Relaxed structures: Fm-3m TaN(100) on Fm-3m NaI(100)

2 cells of TaN(100) on 1 of NaI(100), with [010] along [011]; the film is strained by +2.8% and +2.8% in the plane and −0.9% along its normal. The learned potential PET-MAD placed the film on the substrate, for up to three pairs of terminations. DFT then relaxed up to 6 Å on each side of the interface, with the rest of the substrate held and the rest of the film rigid, and the same atoms of each slab alone.

The interface (6 I, 12 N, 6 Na and 12 Ta atoms), relaxed in r2SCAN+rVV10:
36
Lattice="4.512 0 0 0 4.512 0 0 0 44.8" pbc="T T F"
I 0.006 4.511 7.285
Na 2.263 2.256 7.458
Na 0.012 0.005 10.495
I 2.259 2.257 10.56
I 0 0 13.717
Na 2.256 2.256 13.717
Na 0 0 16.908
I 2.256 2.256 16.908
Na 2.267 2.214 20.149
I 0.011 4.47 20.111
Na 0.037 4.342 23.264
I 2.283 2.141 23.402
N 2.25 0.105 26.403
N 4.501 2.472 26.421
Ta 2.263 2.319 26.638
Ta 4.492 0.27 26.692
Ta 2.199 0.316 28.646
Ta 4.372 2.305 28.657
N 2.131 2.615 28.695
N 4.458 4.505 28.703
N 2.223 0.065 30.809
Ta 2.398 2.321 30.839
N 0.137 2.562 30.809
Ta 4.48 0.316 30.857
Ta 2.041 0.086 32.937
Ta 4.297 2.342 32.937
N 4.277 0.067 33.005
N 2.021 2.323 33.005
N 2.256 0.272 35.079
N 0 2.528 35.079
Ta 4.504 0.268 35.214
Ta 2.248 2.524 35.214
Ta 2.064 0.145 37.155
Ta 4.32 2.401 37.155
N 4.336 0.155 37.467
N 2.08 2.411 37.467

The strained slab of Fm-3m TaN(100) alone (12 N and 12 Ta atoms), relaxed in r2SCAN+rVV10:
24
Lattice="4.512 0 0 0 4.512 0 0 0 25.6" pbc="T T F"
N 2.274 0.135 7.238
N 0.005 2.467 7.264
Ta 0.042 0.247 7.555
Ta 2.272 2.341 7.555
Ta 2.156 0.299 9.514
Ta 4.438 2.285 9.532
N 2.193 2.608 9.58
N 4.416 4.49 9.576
N 2.287 0.092 11.674
Ta 0.036 0.322 11.723
Ta 2.418 2.341 11.725
N 0.158 2.575 11.681
Ta 2.072 0.084 13.809
Ta 4.328 2.339 13.809
N 4.309 0.064 13.877
N 2.053 2.32 13.877
N 2.287 0.269 15.951
N 0.031 2.525 15.951
Ta 0.024 0.265 16.086
Ta 2.28 2.521 16.086
Ta 2.095 0.142 18.027
Ta 4.351 2.398 18.027
N 4.368 0.152 18.339
N 2.112 2.408 18.339
